Relaxed structures from a DFT study of an O vacancy holding one H in amorphous In-Zn oxide (In:Zn = 5:1)

They can include metastable forms and reference structures, such as a clean host or a free molecule. Learned potentials proposed many of the starting structures, and made any amorphous part.

A periodic cell (In60O102Zn12), relaxed in r2SCAN:
174
Lattice="13.2563 0 0 0 13.2563 0 0 0 13.2563" pbc="T T T"
O 10.177 1.676 0.093
O 2.401 1.934 0.082
In 11.869 6.138 0.175
O 3.139 12.388 0.15
In 1.47 8.311 0.365
In 1.096 3.604 0.728
O 10.702 11.973 0.654
O 7.375 7.232 0.918
O 11.302 8.151 0.949
O 0.108 9.967 0.909
In 11.926 0.577 0.974
In 4.171 0.955 1.048
O 9.873 5.815 1
O 3.123 9.731 0.986
O 7.777 3.546 1.109
In 4.005 5.126 1.146
Zn 9.287 8.032 1.084
O 2.814 6.892 1.247
O 0.642 13.043 1.163
In 1.671 11.253 1.406
In 6.503 11.078 1.597
O 13.071 2.301 1.833
O 4.919 3.068 1.944
O 13.068 5.22 1.928
In 9.326 2.385 1.99
In 4.156 8.304 2.087
O 2.369 4.221 2.316
O 5.276 12.742 2.295
O 0.902 8.01 2.569
O 10.564 0.765 2.684
Zn 1.468 6.116 2.697
O 5.956 9.317 2.726
O 3.011 1.102 2.801
O 4.897 6.305 2.767
In 12.243 8.678 2.807
O 7.992 11.84 2.816
In 10.078 11.871 2.832
In 0.947 0.867 3.013
In 6.85 7.137 3.029
O 8.838 7.784 3.036
In 6.649 3.616 3.061
In 9.731 5.773 3.1
O 10.597 9.912 3.081
O 10.4 3.774 3.188
O 7.733 1.855 3.304
In 12.452 3.764 3.312
O 2.24 11.13 3.409
O 7.74 5.281 3.518
O 12.736 12.649 3.536
In 3.556 3.053 3.558
In 6.849 0.063 3.799
Zn 1.73 9.062 4.016
In 3.78 12.554 3.974
O 11.222 7.104 4.056
O 3.548 8.652 4.059
O 13.099 2.053 4.515
O 2.171 5.946 4.537
In 9.672 8.791 4.634
In 11.446 0.65 4.697
O 5.226 3.736 4.745
O 13.183 9.576 4.653
In 4.037 6.801 4.88
In 0.647 11.6 4.877
O 5.507 11.559 4.892
O 10.31 12.197 4.915
O 1.978 13.25 4.933
O 4.947 0.78 4.99
O 6.116 7.442 4.994
In 5.786 9.511 4.998
O 12.651 4.69 5.269
O 2.537 2.909 5.401
O 7.853 0.039 5.683
O 7.992 9.72 5.665
In 1.416 4.633 5.935
In 11.588 6.399 6.018
O 7.96 3.827 6.132
In 1.144 1.373 6.194
O 10.615 1.855 6.271
O 9.531 7.016 6.254
In 9.015 11.498 6.348
In 6.028 4.814 6.37
In 4.255 2.097 6.452
O 10.512 9.616 6.468
Zn 11.835 3.378 6.648
O 4.421 9.079 6.601
O 12.842 13.117 6.554
In 8.293 1.872 6.665
O 1.291 10.704 6.674
In 5.944 12.724 6.681
O 4.407 6.134 6.809
In 12.623 9.589 6.796
O 12.875 7.566 7.087
O 6.213 1.5 7.322
In 8.919 5.242 7.331
O 0.319 2.885 7.381
O 10.984 4.874 7.527
In 8.823 8.531 7.556
O 4.705 3.666 7.735
O 1.904 5.448 7.683
O 7.047 6.128 7.66
O 2.711 1.189 7.783
In 3.065 10.146 7.817
In 11.217 0.592 7.909
In 5.436 7.672 7.878
O 7.414 11.807 7.892
O 4.607 11.764 7.982
O 10.147 12.036 8.141
Zn 0.57 12.15 8.062
O 7.032 8.862 8.454
O 9.23 1.354 8.564
In 0.888 6.957 8.631
O 12.647 10.646 8.662
In 3.527 4.971 8.913
O 7.605 3.67 8.966
O 1.716 8.81 9.058
O 12.848 0.615 9.221
In 1.199 2.055 9.17
In 5.842 2.58 9.169
O 2.079 11.588 9.183
O 9.209 6.117 9.297
O 9.841 8.917 9.343
O 4.484 9.228 9.278
In 6.109 10.615 9.258
In 8.531 12.775 9.454
In 3.66 12.95 9.506
O 5.17 6.301 9.638
In 10.843 10.648 9.712
O 12.988 5.753 9.801
In 11.044 5.264 9.852
In 7.201 5.603 9.899
O 5.381 0.794 9.952
O 1.979 3.667 10.145
O 2.467 6.362 10.184
In 8.82 2.686 10.387
In 0.749 10.258 10.428
O 10.775 3.27 10.457
O 4.742 3.846 10.532
O 7.762 11.105 10.463
In 3.355 8.155 10.585
O 2.415 0.996 10.671
O 4.886 11.69 10.945
O 10.377 12.447 10.88
Zn 12.227 13.102 10.943
In 9.456 7.838 11.048
O 8.057 0.859 11.119
O 12.007 9.696 11.199
In 1.072 5.298 11.371
O 7.586 6.965 11.514
Zn 6.131 0.033 11.639
In 3.371 2.734 11.616
O 7.746 4.071 11.605
Zn 4.757 5.682 11.562
O 0.37 11.943 11.597
O 10.685 6.315 11.666
O 2.251 9.504 11.784
Zn 11.641 2.779 12.087
O 4.495 7.532 12.218
Zn 7.751 10.486 12.244
O 12.696 1.18 12.299
In 1.465 0.233 12.443
In 4.007 10.633 12.496
O 5.255 1.6 12.649
O 12.85 4.214 12.576
O 0.402 6.911 12.595
In 9.263 13.119 12.627
O 2.681 4.549 12.703
Zn 6.281 7.934 12.735
O 9.288 9.317 12.682
Zn 6.402 3.129 12.939
O 5.669 4.984 13.134
O 5.999 9.918 13.106
O 7.41 12.281 13.144
In 8.022 5.42 13.232
In 11.474 10.04 13.151

A periodic cell (In60O102Zn12), relaxed in r2SCAN:
174
Lattice="13.2563 0 0 0 13.2563 0 0 0 13.2563" pbc="T T T"
O 10.153 1.688 0.131
O 2.382 1.949 0.069
In 11.857 6.151 0.148
O 3.136 12.402 0.125
In 1.458 8.305 0.361
O 10.684 11.989 0.654
In 1.106 3.608 0.762
O 7.391 7.284 0.895
O 11.297 8.181 0.924
O 3.094 9.72 0.947
O 0.1 9.97 0.938
In 11.907 0.607 0.968
In 4.158 0.987 1.011
O 9.876 5.845 0.971
Zn 9.293 8.073 1.044
O 7.789 3.572 1.103
In 4.008 5.145 1.15
O 2.801 6.897 1.249
O 0.597 13.025 1.158
In 1.683 11.263 1.386
In 6.473 11.157 1.594
O 13.08 2.287 1.843
O 4.949 3.077 1.927
O 13.06 5.162 1.905
In 9.335 2.402 2.032
In 4.047 8.386 2.188
O 5.311 12.855 2.271
O 2.419 4.221 2.39
O 0.852 7.93 2.535
Zn 1.453 6.049 2.615
O 10.62 0.766 2.729
O 2.939 1.127 2.728
O 4.941 6.426 2.664
In 12.264 8.738 2.77
O 5.872 9.45 2.768
O 7.974 11.923 2.808
In 10.055 11.9 2.824
In 0.918 0.816 3.024
In 6.66 3.733 3.032
In 6.877 7.249 3.007
O 8.86 7.883 2.997
In 9.758 5.836 3.066
O 10.648 9.968 3.116
O 10.393 3.82 3.185
In 12.435 3.727 3.315
O 2.448 11.268 3.295
O 7.745 1.968 3.374
O 7.775 5.382 3.469
In 3.659 2.961 3.605
O 12.841 12.537 3.646
In 6.855 0.162 3.81
In 3.821 12.733 3.936
O 11.222 7.134 4.041
O 3.467 8.552 4.17
Zn 1.587 8.282 4.349
O 13.084 2.019 4.516
O 5.132 4.263 4.57
O 2.043 6.202 4.577
In 9.679 8.834 4.631
O 4.874 1.214 4.729
O 0.007 9.426 4.695
In 0.928 11.394 4.747
In 11.518 0.546 4.778
In 4.178 6.617 4.752
O 5.501 11.768 4.928
O 10.265 12.197 4.906
O 6.136 7.541 4.961
In 5.749 9.613 4.982
O 2.033 13.245 5.013
O 12.658 4.691 5.25
O 2.529 2.958 5.42
O 7.841 0.066 5.709
O 7.981 9.768 5.665
In 1.426 4.691 5.894
In 11.582 6.411 5.991
O 7.91 3.834 6.116
In 1.097 1.382 6.19
O 9.525 7.059 6.232
O 10.593 1.863 6.266
In 5.984 4.775 6.423
In 9.038 11.509 6.378
In 4.136 1.989 6.543
O 10.505 9.651 6.474
In 8.314 1.897 6.639
Zn 11.826 3.385 6.629
O 4.522 9.254 6.638
O 12.784 13.195 6.639
O 1.297 10.715 6.68
O 4.387 6.177 6.788
In 12.614 9.613 6.789
In 6.008 12.707 6.776
O 12.872 7.575 7.066
O 6.14 1.496 7.279
In 8.897 5.279 7.277
O 0.288 2.889 7.395
O 10.955 4.89 7.482
In 8.803 8.555 7.548
O 7.026 6.139 7.633
O 4.645 3.642 7.712
O 1.881 5.451 7.673
O 2.645 1.157 7.822
In 5.427 7.706 7.826
In 3.067 10.185 7.83
O 7.452 11.77 7.928
In 11.197 0.667 7.965
O 4.611 11.804 8.03
Zn 0.557 12.165 8.018
O 10.154 12.08 8.166
O 7.032 8.839 8.501
O 9.182 1.379 8.569
In 0.869 6.965 8.625
O 12.645 10.661 8.65
O 7.559 3.685 8.947
In 3.505 4.993 8.901
O 1.707 8.821 9.037
In 1.145 2.074 9.193
In 5.813 2.589 9.168
O 2.052 11.613 9.178
O 12.801 0.671 9.294
O 9.191 6.132 9.256
O 9.836 8.94 9.328
O 4.465 9.239 9.277
In 6.1 10.598 9.287
In 8.536 12.785 9.488
O 5.149 6.314 9.605
In 3.642 12.955 9.553
In 10.845 10.666 9.704
In 11.02 5.285 9.825
O 12.969 5.753 9.787
O 5.401 0.784 9.926
In 7.188 5.639 9.869
O 1.958 3.681 10.147
O 2.439 6.368 10.176
In 8.787 2.716 10.378
O 10.75 3.29 10.441
In 0.742 10.276 10.415
O 4.712 3.865 10.51
O 7.736 11.126 10.488
In 3.332 8.158 10.569
O 2.4 1.015 10.681
O 10.354 12.446 10.904
In 9.435 7.866 11.033
O 4.874 11.699 10.952
Zn 12.202 13.097 10.972
O 8.054 0.885 11.132
O 12.007 9.71 11.187
In 1.053 5.3 11.37
Zn 4.776 5.702 11.542
O 7.57 6.986 11.498
Zn 6.128 0.05 11.637
In 3.347 2.764 11.615
O 7.729 4.102 11.59
O 10.667 6.338 11.637
O 0.354 11.944 11.615
O 2.233 9.512 11.765
Zn 11.647 2.803 12.053
O 4.489 7.545 12.187
O 12.673 1.199 12.303
Zn 7.737 10.502 12.266
In 1.443 0.246 12.449
In 3.998 10.628 12.487
O 5.239 1.636 12.611
O 12.851 4.22 12.575
O 0.384 6.923 12.577
In 9.245 13.144 12.646
O 2.66 4.56 12.726
Zn 6.254 7.957 12.743
O 9.29 9.352 12.657
Zn 6.398 3.147 12.957
O 5.666 5.005 13.125
O 5.989 9.944 13.124
In 11.48 10.072 13.135
O 7.385 12.314 13.141
In 8.016 5.449 13.218

A periodic cell (HIn60O101Zn12, charge +1), relaxed in r2SCAN:
174
Lattice="13.2563 0 0 0 13.2563 0 0 0 13.2563" pbc="T T T"
O 2.433 1.952 0.013
In 8.041 5.463 0.031
O 5.782 4.962 0.054
O 3.127 12.403 0.102
O 10.1 1.647 0.171
In 11.864 6.136 0.176
In 1.466 8.284 0.302
In 1.146 3.545 0.748
O 10.679 11.964 0.699
O 3.083 9.689 0.814
O 11.316 8.209 0.925
O 0.15 9.957 0.89
In 11.876 0.583 1.009
In 4.144 1.01 1.04
O 9.899 5.875 1.039
O 7.452 7.333 0.962
Zn 9.333 8.096 1.113
O 7.849 3.599 1.22
In 4.052 5.035 1.24
O 2.808 6.798 1.192
O 0.6 13.014 1.2
In 1.717 11.246 1.384
In 6.463 11.162 1.535
O 13.065 2.285 1.85
O 13.062 5.144 1.874
In 4.132 8.278 1.915
O 4.957 3.042 2.026
In 9.345 2.386 2.098
O 5.303 12.865 2.287
O 2.407 4.173 2.394
O 0.897 7.917 2.476
Zn 1.448 6.022 2.566
O 5.039 6.419 2.63
O 5.818 9.45 2.632
O 2.921 1.142 2.74
O 10.584 0.741 2.777
In 12.317 8.673 2.77
O 7.983 11.871 2.8
In 10.081 11.848 2.886
In 0.869 0.821 3.057
In 6.687 3.784 3.072
In 6.942 7.378 3.104
O 8.931 7.971 3.091
O 10.376 3.831 3.233
In 9.748 5.856 3.152
In 12.418 3.757 3.324
O 10.847 9.991 3.285
O 2.453 11.243 3.314
O 7.727 1.983 3.443
O 7.75 5.464 3.574
In 6.869 0.146 3.727
In 3.638 2.938 3.671
O 12.751 12.53 3.651
O 3.503 8.487 3.928
O 11.302 7.091 4.036
In 3.757 12.777 3.953
Zn 1.657 8.232 4.291
O 13.021 2.044 4.527
O 2.053 6.182 4.532
O 5.105 4.287 4.556
In 4.194 6.526 4.619
In 5.128 9.625 4.744
In 0.855 11.385 4.712
In 11.463 0.554 4.826
In 9.938 8.779 4.76
O 0.2 9.344 4.827
O 1.915 0.04 4.941
O 4.824 1.138 4.925
O 5.392 11.706 4.89
O 6.051 7.752 4.997
O 10.217 12.177 4.989
O 12.608 4.731 5.269
O 2.508 2.98 5.465
O 7.721 0.073 5.672
In 1.37 4.722 5.896
O 8.564 9.67 6.028
O 7.833 3.791 6.137
In 11.564 6.545 6.098
In 1.034 1.417 6.195
O 9.419 6.86 6.155
O 10.502 1.902 6.284
In 5.971 4.788 6.408
In 8.896 11.636 6.445
In 8.259 1.867 6.639
Zn 11.773 3.431 6.611
O 11.231 8.666 6.606
O 4.21 9.264 6.583
O 12.688 0.047 6.669
In 4.07 2.041 6.67
O 4.392 6.187 6.654
O 1.294 11.019 6.705
In 5.859 12.774 6.683
H 13.205 6.942 6.924
In 13.024 9.547 7.039
In 8.872 5.17 7.319
O 6.124 1.497 7.431
O 0.24 2.947 7.4
O 10.944 4.903 7.577
O 7.017 6.17 7.616
In 5.399 7.78 7.566
O 4.672 3.707 7.748
O 1.969 5.404 7.668
In 8.782 8.292 7.659
O 2.54 1.174 7.846
In 2.97 10.309 7.856
O 7.308 11.905 7.927
In 11.123 0.725 8.002
O 4.504 11.933 8.008
Zn 0.471 12.328 8.113
O 10.079 12.103 8.172
O 6.923 8.874 8.405
O 1.212 8.869 8.533
O 9.115 1.416 8.606
In 0.873 6.836 8.628
O 12.583 10.833 8.728
O 7.61 3.842 9.028
In 3.555 5.074 8.95
In 1.066 2.184 9.208
In 5.884 2.711 9.194
O 9.169 6.286 9.219
In 6.061 10.644 9.227
O 12.74 0.725 9.323
O 4.323 9.438 9.292
O 1.974 11.623 9.262
O 9.726 8.995 9.374
O 5.057 6.588 9.481
In 8.486 12.804 9.508
In 3.51 13.047 9.535
In 10.779 10.686 9.723
In 10.983 5.299 9.823
O 12.974 5.663 9.81
In 7.093 5.828 9.831
O 2.079 3.721 10.122
O 2.373 6.517 10.142
O 4.867 1.275 10.175
In 0.686 10.263 10.425
O 7.703 11.109 10.441
In 8.775 2.741 10.455
O 10.744 3.297 10.456
O 4.814 4.082 10.526
In 3.678 8.032 10.589
O 2.18 1.024 10.677
O 4.885 11.894 10.899
O 10.3 12.481 10.924
Zn 12.183 13.083 10.986
O 7.908 0.89 11.112
In 9.485 7.891 11.097
O 11.95 9.656 11.176
In 1.134 5.293 11.392
In 3.481 2.649 11.486
O 7.587 6.993 11.523
Zn 6.027 0.159 11.615
O 2.304 9.413 11.56
O 7.771 4.052 11.72
O 10.663 6.303 11.66
O 0.283 11.895 11.693
Zn 4.691 5.533 11.817
Zn 11.708 2.802 12.014
Zn 7.731 10.499 12.22
O 12.627 1.169 12.346
O 4.587 7.407 12.315
In 3.955 10.69 12.35
In 1.391 0.245 12.479
O 12.953 4.173 12.553
O 0.38 6.887 12.572
O 5.316 1.66 12.73
O 2.851 4.543 12.659
O 9.28 9.372 12.68
In 9.205 13.139 12.678
Zn 6.348 7.983 12.782
O 5.929 9.955 13.012
Zn 6.514 3.12 13.051
In 11.516 10.103 13.138
O 7.382 12.275 13.148

A periodic cell (HIn60O101Zn12, charge +1), relaxed in HSE06:
174
Lattice="13.2563 0 0 0 13.2563 0 0 0 13.2563" pbc="T T T"
O 2.424 1.959 0.007
In 8.024 5.423 0.042
O 5.766 4.944 0.07
O 3.1 12.403 0.118
O 10.037 1.565 0.249
In 11.859 6.154 0.157
In 1.468 8.296 0.297
In 1.143 3.545 0.746
O 10.696 11.933 0.724
O 3.073 9.693 0.81
O 11.316 8.221 0.928
O 0.17 9.961 0.868
In 11.855 0.594 1.02
In 4.123 0.994 1.043
O 9.897 5.892 1.014
O 7.438 7.292 0.951
Zn 9.317 8.082 1.098
In 4.046 5.048 1.24
O 2.82 6.826 1.194
O 0.575 13.017 1.203
O 7.851 3.609 1.297
In 1.711 11.256 1.378
In 6.464 11.153 1.545
O 13.082 2.283 1.861
O 13.05 5.128 1.864
In 4.103 8.312 1.947
O 4.952 3.042 2.035
In 9.331 2.352 2.132
O 5.309 12.862 2.301
O 2.414 4.184 2.37
Zn 1.43 6.023 2.544
O 0.871 7.917 2.474
O 5.024 6.444 2.637
O 5.801 9.451 2.636
O 2.92 1.147 2.75
O 10.602 0.72 2.811
In 12.295 8.656 2.779
O 7.985 11.845 2.824
In 10.082 11.834 2.903
In 0.864 0.806 3.06
In 6.687 3.762 3.093
In 9.726 5.841 3.12
In 6.933 7.364 3.102
O 8.912 7.961 3.084
O 10.377 3.83 3.206
In 12.41 3.745 3.315
O 10.843 9.976 3.315
O 2.456 11.271 3.299
O 7.709 1.951 3.447
O 7.742 5.46 3.595
In 6.88 0.113 3.739
In 3.621 2.95 3.654
O 12.776 12.52 3.69
O 11.274 7.075 4.028
O 3.49 8.5 3.957
In 3.761 12.788 3.962
Zn 1.634 8.199 4.291
O 13.013 2.033 4.524
O 5.116 4.246 4.538
O 2.051 6.166 4.516
In 4.18 6.524 4.588
In 5.116 9.642 4.74
In 0.886 11.372 4.712
In 11.48 0.535 4.844
In 9.922 8.748 4.759
O 0.208 9.347 4.837
O 1.918 0.043 4.943
O 5.388 11.705 4.9
O 4.817 1.096 4.989
O 6.047 7.786 4.994
O 10.214 12.187 4.997
O 12.621 4.726 5.251
O 2.514 2.99 5.452
O 7.72 0.074 5.687
In 1.372 4.72 5.897
In 11.577 6.54 6.08
O 8.628 9.677 6.063
In 1.034 1.427 6.178
O 7.84 3.757 6.183
O 9.435 6.883 6.153
O 10.514 1.881 6.311
In 5.956 4.724 6.383
In 8.909 11.646 6.453
Zn 11.786 3.429 6.609
O 4.416 6.159 6.577
O 11.264 8.64 6.624
O 4.279 9.299 6.623
O 12.707 0.064 6.705
In 8.263 1.842 6.678
In 4.048 2.03 6.684
O 1.329 10.991 6.694
In 5.856 12.797 6.687
H 13.227 6.92 6.892
In 13.052 9.529 7.039
In 8.879 5.189 7.271
O 0.268 2.964 7.38
In 5.48 7.743 7.412
O 6.129 1.51 7.457
O 7.009 6.117 7.541
O 10.937 4.912 7.552
O 1.99 5.439 7.643
O 4.651 3.703 7.738
In 8.876 8.317 7.683
O 2.518 1.176 7.836
In 3.003 10.326 7.872
O 7.314 11.898 7.91
In 11.119 0.722 8.019
O 4.517 11.965 8.021
Zn 0.497 12.303 8.075
O 10.082 12.107 8.19
O 6.956 8.802 8.385
O 1.234 8.858 8.515
O 9.101 1.408 8.63
In 0.879 6.839 8.622
O 12.605 10.823 8.722
In 3.546 5.085 8.941
O 7.58 3.895 9.122
In 1.073 2.18 9.189
In 5.871 2.75 9.197
O 9.17 6.34 9.152
In 6.095 10.599 9.161
O 1.982 11.639 9.246
O 12.688 0.816 9.358
O 5.036 6.633 9.358
O 9.731 9.032 9.422
O 4.317 9.552 9.381
In 8.483 12.783 9.521
In 3.522 13.047 9.569
In 7.064 5.941 9.719
In 10.821 10.694 9.739
In 10.973 5.332 9.792
O 12.962 5.702 9.805
O 2.049 3.729 10.112
O 2.377 6.522 10.135
O 4.836 1.333 10.173
O 10.71 3.347 10.442
In 0.715 10.296 10.434
O 7.649 11.108 10.429
In 8.758 2.734 10.486
O 4.771 4.114 10.502
In 3.692 8.037 10.535
O 2.17 1.035 10.676
O 10.296 12.457 10.94
O 4.845 11.96 10.953
Zn 12.177 13.104 10.993
O 7.91 0.853 11.114
In 9.456 7.886 11.107
O 11.992 9.706 11.197
In 1.139 5.315 11.383
In 3.454 2.666 11.474
O 7.577 6.946 11.483
O 2.317 9.415 11.549
Zn 6.002 0.203 11.592
O 10.678 6.332 11.625
O 0.309 11.94 11.665
Zn 4.685 5.511 11.829
Zn 11.798 2.836 11.894
O 7.819 3.919 11.86
O 4.6 7.388 12.234
Zn 7.696 10.485 12.206
In 3.949 10.697 12.345
O 12.597 1.187 12.367
In 1.381 0.266 12.489
O 12.986 4.188 12.538
O 0.388 6.885 12.592
O 2.836 4.545 12.66
O 9.254 9.342 12.669
In 9.201 13.099 12.696
O 5.296 1.649 12.756
Zn 6.335 7.956 12.775
O 5.904 9.941 13.024
Zn 6.51 3.083 13.132
In 11.529 10.1 13.151
O 7.422 12.214 13.19

A periodic cell (In60O102Zn12), relaxed in HSE06:
174
Lattice="13.2563 0 0 0 13.2563 0 0 0 13.2563" pbc="T T T"
O 2.37 1.948 0.062
In 11.858 6.17 0.135
O 3.115 12.404 0.13
O 10.113 1.631 0.175
In 1.448 8.308 0.38
O 10.685 11.965 0.668
In 1.103 3.615 0.767
O 9.87 5.873 0.945
O 7.372 7.265 0.894
O 11.297 8.198 0.927
O 3.079 9.718 0.945
O 0.112 9.975 0.921
In 11.891 0.604 0.982
In 4.142 0.987 1.018
Zn 9.282 8.069 1.035
O 7.793 3.58 1.115
In 3.994 5.176 1.153
O 0.578 13.019 1.158
O 2.8 6.925 1.266
In 1.679 11.269 1.378
In 6.465 11.171 1.603
O 13.091 2.284 1.848
O 4.961 3.074 1.933
O 13.064 5.14 1.905
In 9.329 2.381 2.036
In 4.032 8.418 2.217
O 5.307 12.862 2.278
O 2.44 4.226 2.371
O 0.804 7.912 2.533
Zn 1.449 6.041 2.62
O 10.637 0.746 2.75
O 2.93 1.14 2.735
O 4.921 6.45 2.682
In 12.237 8.734 2.779
O 5.847 9.484 2.777
O 7.964 11.935 2.815
In 10.037 11.896 2.837
In 0.918 0.81 3.016
In 6.668 3.72 3.037
In 9.747 5.831 3.035
In 6.869 7.234 3
O 8.845 7.881 2.994
O 10.398 3.824 3.136
O 10.64 9.97 3.145
In 12.429 3.715 3.309
O 2.46 11.3 3.272
O 7.74 1.954 3.351
O 7.777 5.377 3.456
In 3.671 2.975 3.596
O 12.88 12.539 3.688
In 6.851 0.167 3.825
In 3.829 12.749 3.94
O 11.191 7.118 4.044
O 3.419 8.56 4.174
Zn 1.547 8.235 4.349
O 13.087 2.007 4.508
O 5.172 4.22 4.575
O 2.048 6.182 4.586
In 9.662 8.824 4.633
O 4.873 1.212 4.732
O 13.253 9.431 4.687
In 0.972 11.371 4.734
In 11.537 0.532 4.789
In 4.174 6.67 4.762
O 6.139 7.576 4.929
O 5.507 11.783 4.947
O 10.265 12.209 4.912
In 5.796 9.637 4.991
O 2.058 13.224 5.04
O 12.669 4.693 5.232
O 2.542 2.966 5.4
O 7.841 0.089 5.718
O 8.002 9.793 5.657
In 1.427 4.677 5.908
In 11.581 6.4 5.982
In 1.114 1.386 6.17
O 7.922 3.821 6.165
O 10.619 1.845 6.283
O 9.534 7.078 6.258
In 5.985 4.76 6.425
In 9.046 11.528 6.38
In 4.133 1.997 6.53
O 10.51 9.647 6.472
Zn 11.843 3.384 6.622
O 4.557 9.248 6.633
O 1.327 10.658 6.649
In 8.313 1.891 6.68
O 12.82 13.216 6.688
O 4.427 6.187 6.756
In 12.614 9.588 6.768
In 6.016 12.71 6.79
O 12.876 7.56 7.051
O 6.115 1.488 7.285
In 8.905 5.297 7.273
O 0.34 2.925 7.351
O 10.955 4.895 7.456
O 7.03 6.111 7.635
In 8.832 8.585 7.555
O 4.635 3.643 7.708
O 1.92 5.486 7.656
O 2.643 1.171 7.805
In 5.451 7.689 7.826
In 3.099 10.161 7.821
O 7.473 11.779 7.92
Zn 0.605 12.099 7.939
In 11.198 0.664 7.974
O 4.634 11.792 8.047
O 10.17 12.075 8.174
O 7.044 8.849 8.46
O 9.178 1.364 8.58
In 0.879 6.963 8.615
O 12.661 10.639 8.623
In 3.498 4.979 8.916
O 7.526 3.648 8.99
O 1.715 8.813 9.036
O 2.073 11.6 9.137
In 1.152 2.081 9.163
In 5.778 2.58 9.168
O 12.716 0.841 9.348
O 9.193 6.101 9.26
O 4.482 9.208 9.265
In 6.098 10.589 9.265
O 9.823 8.958 9.353
In 8.553 12.768 9.496
O 5.165 6.273 9.588
In 3.642 12.94 9.569
In 10.879 10.657 9.697
In 11.026 5.3 9.832
O 12.973 5.765 9.778
O 5.377 0.786 9.932
In 7.196 5.61 9.872
O 1.937 3.683 10.14
O 2.445 6.37 10.178
In 8.764 2.708 10.406
In 0.767 10.29 10.402
O 10.702 3.334 10.475
O 4.676 3.843 10.511
O 7.678 11.151 10.488
In 3.326 8.163 10.565
O 2.39 1.018 10.671
O 10.352 12.415 10.911
In 9.418 7.863 11.038
O 4.843 11.692 10.961
Zn 12.196 13.119 10.961
O 8.07 0.865 11.134
O 12.04 9.754 11.192
In 1.055 5.316 11.369
Zn 4.766 5.692 11.533
O 7.57 6.973 11.489
O 0.385 11.987 11.545
Zn 6.125 0.049 11.633
In 3.311 2.765 11.611
O 7.713 4.104 11.609
O 10.704 6.387 11.616
O 2.246 9.523 11.752
Zn 11.707 2.812 11.995
O 4.488 7.538 12.156
O 12.649 1.191 12.334
Zn 7.718 10.499 12.259
In 1.432 0.256 12.451
In 3.987 10.634 12.499
O 5.231 1.62 12.634
O 12.867 4.236 12.569
O 0.392 6.924 12.593
O 9.278 9.34 12.644
O 2.639 4.559 12.728
Zn 6.243 7.953 12.738
In 9.246 13.117 12.653
Zn 6.366 3.148 13.005
O 5.635 5.006 13.136
O 5.972 9.95 13.14
In 11.485 10.069 13.133
In 7.993 5.439 13.227
O 7.401 12.292 13.156
